Relaxed structures: Hf3Au on amorphous HfSiO4

The learned potential PET-MAD made the oxide and the electrode by melting and quenching. DFT then relaxed the atoms toward forces of 0.1 eV/Å.

A periodic stack of oxide and electrode (Au15Hf62O76Si19), relaxed in r2SCAN:
172
Lattice="10.5 0 0 0 10.5 0 0 0 26.0008" pbc="T T T"
Si 6.311 6.384 0.032
Si 2.798 9.465 0.218
Si 6.607 3.395 0.293
O 4.988 3.358 0.351
Si 3.403 3.67 0.441
O 3.014 7.859 0.381
O 7.338 7.464 0.625
O 6.649 10.283 0.744
O 2.972 5.197 0.85
Si 10.232 9.984 0.753
O 10.357 5.874 0.875
O 1.399 9.999 0.963
O 3.925 10.295 1.022
O 5.154 6.42 1.18
Si 3.57 6.645 1.352
O 10 0.889 1.532
O 9.593 8.76 1.542
O 7.327 2.9 1.633
O 2.824 2.791 1.748
Si 5.351 10.423 1.771
O 0.206 3.14 2.097
Hf 7.718 8.68 2.12
Hf 1.296 1.178 2.614
Hf 8.908 2.287 2.619
Hf 0.135 5.063 2.635
O 5.271 1.2 2.717
O 5.632 9.067 2.687
O 3.172 6.971 2.867
O 8.122 0.054 3.041
Si 3.01 3.419 3.293
O 4.534 3.772 3.552
O 8.983 4.221 3.616
O 2.035 4.69 3.571
O 1.666 10.258 3.772
O 10.29 1.621 4.121
O 2.469 2.13 4.101
O 0.054 6.432 4.072
O 7.611 7.925 4.057
O 7.698 2.066 4.386
Hf 5.558 2.269 4.426
Si 7.761 0.397 4.565
Hf 5.447 8.657 4.71
Hf 2.968 6.261 4.765
O 6.269 0.058 4.987
O 4.914 6.731 5.107
O 3.694 9.209 5.12
Hf 2.712 0.381 5.443
Hf 8.398 4.046 5.538
O 6.386 3.721 5.619
Si 7.934 7.483 5.63
O 8.869 0.081 5.678
Si 10.021 1.242 5.692
Si 0.071 6.53 5.697
O 4.369 1.559 5.808
O 7.505 5.931 5.836
O 3.575 4.734 5.969
O 1.598 6.902 6.053
O 9.462 7.67 6.089
O 0.857 0.663 6.342
O 10.072 5.091 6.332
O 6.799 8.369 6.407
O 9.433 2.546 6.478
Hf 5.496 5.32 6.574
Hf 2.97 4.025 7.847
Hf 4.522 1.537 7.913
Hf 1.46 1.056 8.341
Hf 0.007 3.97 8.38
Hf 6.129 8.861 8.387
Au 3.35 9.461 8.582
Au 4.629 6.515 8.849
Hf 7.608 1.657 8.956
Hf 1.876 6.486 9.299
Au 0.462 9.172 9.562
Hf 9.34 6.758 9.716
Hf 5.488 3.845 9.754
Au 8.256 4.154 10.195
Hf 2.39 2.98 10.435
Hf 5.317 0.426 10.516
Hf 8.322 9.569 10.503
Hf 10.179 1.734 10.736
Hf 6.403 6.908 10.947
Hf 3.871 8.41 11.145
Hf 2.218 0.212 11.225
Hf 0.357 4.837 11.409
Hf 3.64 5.496 11.828
Hf 1.072 7.659 11.872
Hf 7.322 1.545 12.016
Au 4.538 2.736 12.332
Hf 6.851 4.403 12.633
Hf 8.785 6.991 12.602
Hf 6.455 9.187 13.043
Hf 9.614 10.01 13.071
Hf 1.728 2.514 13.387
Hf 4.352 0.338 13.57
Au 9.314 2.295 13.763
Au 1.871 9.774 13.852
Au 1.919 5.4 14.097
Hf 3.771 7.612 14.115
Hf 9.74 4.832 14.509
Hf 6.692 6.529 14.655
Hf 4.368 4.102 14.921
Hf 0.234 7.625 14.941
Hf 6.943 1.184 15.079
Au 8.184 8.861 15.341
Au 7.187 3.883 15.617
Hf 0.099 0.402 15.658
Au 1.403 3.219 16.06
Hf 3.491 1.395 16.184
Hf 5.462 9.166 16.167
Au 3.887 6.539 16.691
Hf 2.286 9.015 16.715
Au 8.793 6.225 16.889
Hf 1.226 5.788 17.084
Hf 9.389 3.126 17.191
Au 8.306 0.515 17.327
Hf 5.987 5.223 17.605
Hf 9.893 8.642 17.743
Hf 5.96 2.124 18.138
Hf 1.087 1.122 18.247
Au 4.119 0.017 18.368
Hf 3.358 3.729 18.354
O 8.758 3.703 19.131
Si 8.499 5.392 19.058
O 6.915 5.518 19.607
O 10.177 8.187 19.632
O 2.021 2.435 19.655
O 10.402 1.249 19.991
Hf 0.103 3.457 20.007
O 6.144 2.298 20.405
O 9.557 5.646 20.375
O 3.837 3.687 20.55
O 7.914 0.429 20.601
Hf 5.717 4.396 20.83
Si 10.14 7.144 20.829
Si 2.742 2.654 21.121
Si 9.351 0.947 21.158
Si 6.551 0.97 21.306
O 1.101 6.794 21.424
O 5.38 10.394 21.502
O 9.301 2.51 21.78
O 1.513 3.503 21.829
O 9.189 7.746 21.983
O 3.185 1.483 22.107
O 4.688 5.584 22.189
O 7.08 4.291 22.332
O 6.645 7.308 22.332
O 9.848 10.429 22.266
O 1.987 9.331 22.389
O 7.098 1.408 22.836
Hf 3.862 10.164 22.8
Si 5.275 6.821 23.021
Hf 2.058 7.337 22.995
O 4.085 7.97 22.986
Si 8.012 7.757 23.08
Hf 8.191 3.184 23.325
Hf 0.585 10.142 23.723
Hf 1.19 3.446 23.822
O 7.66 9.177 23.771
O 0.707 1.588 24.033
O 1.502 5.594 24.018
O 9.807 4.176 24.226
O 8.49 6.704 24.218
O 5.117 0.057 24.304
O 0.607 7.972 24.27
O 5.557 6.609 24.619
Hf 6.943 0.245 24.653
O 2.605 9.934 24.704
Hf 10.248 6.182 24.939
O 7.223 2.431 25.103
O 2.676 3.236 25.111
O 9.699 10.144 25.269
O 7.037 4.921 25.968

A periodic stack of oxide and electrode (Au15Hf62O76Si19), relaxed in r2SCAN:
172
Lattice="10.5 0 0 0 10.5 0 0 0 26.1051" pbc="T T T"
O 8.914 8.367 0.239
O 6.125 1.362 0.338
O 9.409 0.679 0.431
Hf 5.944 3.415 0.43
O 5.416 7.126 0.351
O 2.024 8.667 0.84
O 4.309 4.668 0.947
Si 5.298 0.132 1.022
O 6.308 9.382 1.191
O 2.995 2.171 1.312
O 0.373 3.784 1.274
O 9.063 6.098 1.285
O 2.161 6.241 1.258
Hf 2.451 0.314 1.378
Hf 2.303 4.007 1.467
Si 5.753 7.905 1.71
Si 9.589 0.818 2.045
Hf 9.101 4.082 2.016
O 6.712 3.981 2.31
O 4.453 0.291 2.4
O 0.688 0.74 2.537
O 8.92 2.177 2.548
O 4.387 8.117 2.549
O 6.922 7.286 2.581
Hf 8.771 8.066 2.556
O 8.881 10.005 2.636
Hf 1.984 7.632 2.749
O 0.105 7.577 3.057
O 2.449 3.802 3.431
O 2.357 9.576 3.373
O 9.711 4.726 3.766
Si 6.09 4.056 3.867
O 5.017 5.307 3.873
Hf 4.373 9.533 4.102
O 5.408 2.643 4.227
O 2.816 6.76 4.299
O 8.41 8.421 4.641
O 5.951 0.027 4.788
Hf 1.316 0.295 4.824
Si 4.275 6.37 4.814
Si 2.131 3.522 4.966
O 7.146 4.364 5.057
O 5.067 7.809 5.127
O 3.3 0.463 5.211
O 1.111 2.259 5.269
Si 10.195 4.976 5.264
O 1.296 4.798 5.532
O 0.353 9.129 5.502
O 9.906 6.494 5.715
Si 9.57 8.08 5.779
Hf 4.932 1.604 5.855
O 3.412 3.247 5.939
Hf 7.286 9.619 6.077
O 9.545 3.919 6.336
O 4.208 5.887 6.385
Hf 7.548 3.838 6.941
O 5.602 2.999 7.217
Hf 5.392 7.48 7.271
Hf 0.195 2.454 7.457
Au 8.254 1.214 7.618
Hf 3.986 4.3 7.712
Hf 10.403 9.764 7.675
Au 5.333 10.147 8.094
Hf 8.385 7.618 8.19
Hf 1.321 6.626 8.442
Au 6.489 5.399 8.865
Hf 2.675 9.377 8.974
Au 3.184 1.834 9.29
Hf 5.939 2.219 9.411
Au 9.478 5.308 9.453
Au 4.321 7.229 9.713
Hf 1.47 3.957 10.043
Hf 7.883 10.167 10.005
Hf 9.012 2.622 10.27
Hf 10.339 8.4 10.351
Hf 0.847 0.795 10.483
Hf 4.384 4.673 10.924
Hf 7.179 7.218 10.859
Hf 4.943 9.935 11.004
Hf 2.075 6.876 11.309
Hf 7.216 4.242 11.667
Hf 9.966 5.555 12.237
Au 2.326 9.538 12.159
Au 9.263 0.379 12.316
Hf 6.558 1.466 12.347
Hf 3.52 2.067 12.391
Au 0.503 2.693 12.519
Hf 4.744 7.1 12.764
Hf 6.964 9.029 13.032
Hf 2.27 4.661 13.181
Hf 9.98 8.359 13.645
Hf 7.543 6.187 13.779
Hf 5.132 4.31 14.065
Hf 4.462 10.244 14.054
Hf 1.114 0.56 14.268
Hf 8.933 3.354 14.271
Hf 2.298 7.769 14.412
Hf 8.534 0.043 15.016
Hf 6.37 1.993 15.374
Hf 10.495 5.94 15.351
Hf 3.378 2.242 15.577
Hf 5.179 7.172 15.637
Au 3.08 5.427 15.837
Au 0.925 3.426 16.099
Au 7.345 4.841 16.349
Au 6.233 9.537 16.276
Au 2.968 9.834 16.345
Hf 8.191 7.504 16.422
Hf 0.277 8.972 16.451
Au 9.813 1.451 16.837
Hf 4.95 3.858 17.45
Hf 5.149 0.845 17.873
Si 2.594 2.558 18.104
Hf 8.191 10.214 18.063
Hf 7.53 2.693 18.314
O 3.726 3.504 19.134
O 1.653 1.924 19.28
O 3.273 8.749 19.848
O 4.648 0.767 19.855
O 7.172 2.779 20.373
O 1.823 6.37 20.517
Hf 5.078 2.646 20.582
O 4.46 6.457 20.613
Si 3.11 7.368 20.625
Hf 1.265 1.869 21.19
Hf 3.899 10.064 21.308
O 9.855 1.983 21.449
O 3.403 2.036 21.741
O 1.581 3.876 21.677
Si 1.251 5.454 21.749
O 6.78 5.63 21.715
O 5.638 9.159 21.745
O 7.982 10.393 21.723
O 1.744 10.421 21.759
Si 5.219 5.801 21.893
Hf 7.986 1.869 22.008
O 4.62 4.264 22.016
O 10.214 5.79 22.018
O 2.992 8.021 22.166
O 5.887 1.56 22.388
Si 7.095 9.235 22.445
O 7.961 7.889 22.586
Hf 8.411 5.953 22.812
O 2.269 5.725 23.061
O 4.744 6.615 23.244
Hf 3.217 3.401 23.272
O 8.249 3.776 23.294
O 3.791 10.381 23.411
O 1.612 1.866 23.465
Si 3.17 7.058 23.538
Hf 1.714 10.157 23.747
O 10.273 9.825 24.036
O 6.852 9.753 24.058
Hf 5.336 0.803 24.194
O 8.049 1.494 24.241
O 2.288 8.189 24.462
O 4.594 2.62 24.563
Si 8.603 2.987 24.677
O 8.606 6.181 24.745
O 10.18 2.873 24.907
Si 1.169 2.334 24.993
Hf 8.718 10.056 25.117
O 2.171 3.587 25.205
O 5.803 4.901 25.154
O 3.311 6.353 25.22
O 1.507 0.848 25.647
O 0.466 6.837 25.566
Si 4.723 5.798 25.922
Si 9.393 6.816 25.974
Si 1.964 7.296 25.998
O 4.135 10.405 26.026
O 7.949 3.512 26.08

A periodic stack of oxide and electrode (Au15Hf62O76Si19), relaxed in r2SCAN:
172
Lattice="10.5 0 0 0 10.5 0 0 0 26.6612" pbc="T T T"
O 9.162 3.657 0.02
Hf 1.362 9.145 0.146
O 3.485 9.895 0.182
Si 8.525 8.851 0.313
O 1.592 2.946 0.377
O 8.216 10.453 0.535
Hf 7.368 4.163 0.648
O 5.291 7.705 0.63
O 3.939 1.777 1.054
O 0.859 0.18 1.175
Hf 0.033 4.369 1.161
O 2.439 7.866 1.44
O 6.86 2.216 1.591
O 8.291 7.978 1.649
Si 7.304 0.624 1.687
Hf 1.896 1.655 1.895
Hf 4.479 8.979 1.866
O 5.477 4.516 2.008
O 8.659 5.042 2.026
O 5.947 10.336 2.078
O 0.171 2.737 2.481
O 0.427 6.307 2.511
Hf 4.952 2.648 2.645
Si 1.812 7.162 2.785
O 3.096 10.294 2.753
O 8.347 0.53 3.002
O 2.978 3.112 3.106
Hf 8.859 6.715 3.103
O 3.005 6.225 3.376
O 5.04 7.955 3.531
Hf 4.995 5.775 3.61
O 1.338 8.529 3.643
O 6.968 6.365 3.835
Si 2.172 9.89 4.027
O 1.396 0.886 4.128
Hf 9.875 2.074 4.226
O 4.507 1.574 4.3
O 8.474 8.51 4.299
Si 8.274 10.127 4.387
O 8.177 3.037 4.453
O 5.609 3.881 4.45
O 6.721 10.088 4.881
O 9.421 5.834 5.011
Hf 2.667 2.566 5.083
Hf 6.499 7.982 5.092
O 0.646 3.215 5.23
O 9.336 0.428 5.271
O 3.082 9.576 5.33
Si 6.87 3.353 5.353
O 4.955 6.434 5.705
O 1.656 6.921 5.834
Hf 4.99 0.387 5.871
O 2.809 4.277 6.107
Hf 0.885 5.172 6.103
O 6.489 2.011 6.205
Si 8.46 5.724 6.326
Hf 3.399 7.649 6.323
O 7.31 4.547 6.382
O 5.196 8.877 6.44
O 3.34 1.474 6.622
O 7.522 7.019 6.624
O 9.631 5.321 7.397
Hf 5.637 6.044 8.023
Hf 6.88 1.532 8.232
Hf 3.052 4.35 8.209
Hf 5.363 9.392 8.522
Hf 3.78 1.452 8.632
Hf 0.219 4.72 9.092
Au 5.525 3.558 9.35
Hf 3.029 7.063 9.496
Hf 8.332 9.144 9.65
Au 1.397 2.301 9.911
Hf 7.796 5.961 10.076
Hf 6.257 0.461 10.816
Hf 3.131 9.942 10.755
Hf 5.836 7.992 10.91
Hf 9.267 1.332 11.186
Hf 2.216 4.775 11.268
Hf 10.477 6.967 11.277
Hf 5.06 5.445 11.445
Au 9.811 4.07 11.629
Hf 7.085 3.322 11.652
Au 0.513 9.667 11.673
Hf 4.207 2.245 11.876
Hf 2.624 7.358 12.542
Au 8.209 9.114 12.454
Hf 1.407 2.022 12.678
Hf 7.916 6.251 12.93
Hf 4.704 9.601 13.219
Hf 7.025 1.041 13.51
Au 5.228 6.886 13.927
Hf 3.553 4.491 14.008
Hf 0.661 5.311 13.984
Au 2.127 10.067 14.138
Hf 9.19 2.934 14.315
Hf 10.323 8.022 14.277
Hf 9.846 0.259 14.396
Au 4.301 1.727 14.588
Hf 6.44 3.922 14.813
Hf 7.149 8.485 15.16
Au 8.594 5.536 15.503
Hf 2.87 7.303 15.476
Hf 1.663 2.478 15.561
Hf 4.467 9.849 16.104
Hf 7.176 1.052 16.363
Au 2.695 4.983 16.794
Hf 5.522 6.185 16.884
Hf 1.417 10.019 16.874
Au 9.841 1.792 17.008
Hf 4.683 2.942 17.032
Au 9.111 9.397 16.952
Au 0.592 7.28 17.075
Hf 0.006 4.513 17.445
Hf 7.473 3.87 17.918
Hf 8.359 6.792 17.866
Hf 6.43 8.994 18.082
Au 2.059 2.114 18.247
Hf 3.325 7.99 18.247
Hf 4.174 0.429 18.832
O 0.365 4.734 19.604
Au 1.695 9.767 19.568
Hf 4.426 3.176 20.035
Si 9.233 5.23 20.009
O 8.338 6.743 19.973
O 7.064 9.552 20.008
O 8.259 3.85 20.133
O 3.048 4.521 20.084
O 5.154 0.801 20.634
Si 1.613 4.841 20.693
Si 6.635 0.272 21.054
O 7.696 1.482 21.082
O 5.955 3.53 21.173
O 1.736 6.391 21.155
Si 7.465 3.062 21.347
Hf 7.335 7.933 21.33
O 9.587 5.42 21.631
O 1.228 3.805 21.86
O 5.759 7.068 22.072
O 6.895 9.796 22.369
O 2.123 8.614 22.476
Si 1.974 7.027 22.627
O 8.771 7.692 22.619
O 1.753 1.363 22.758
O 3.598 3.216 22.814
O 7.937 3.466 22.832
Si 1.984 2.935 22.986
Si 9.565 6.315 22.977
O 3.397 6.387 23.234
Si 5.022 6.433 23.362
O 0.607 6.597 23.465
Hf 2.591 10.237 23.517
O 5.951 1.541 23.579
O 5.806 4.954 23.561
O 4.463 9.654 23.85
Si 7.398 4.447 24
O 8.559 5.579 24.086
Hf 4.811 3.016 24.345
Hf 6.175 10.278 24.291
O 1.468 3.489 24.424
O 5.458 7.219 24.705
O 1.531 9.721 24.984
O 3.543 1.448 25.059
O 6.835 3.592 25.281
O 3.697 4.1 25.675
Si 2.089 4.003 25.842
O 7.354 8.507 25.81
O 5.741 0.575 26.117
Si 6.265 7.265 26.108
Si 4.172 0.788 26.402
O 1.248 5.255 26.465
O 7.027 5.926 26.493
O 10.004 8.543 26.474
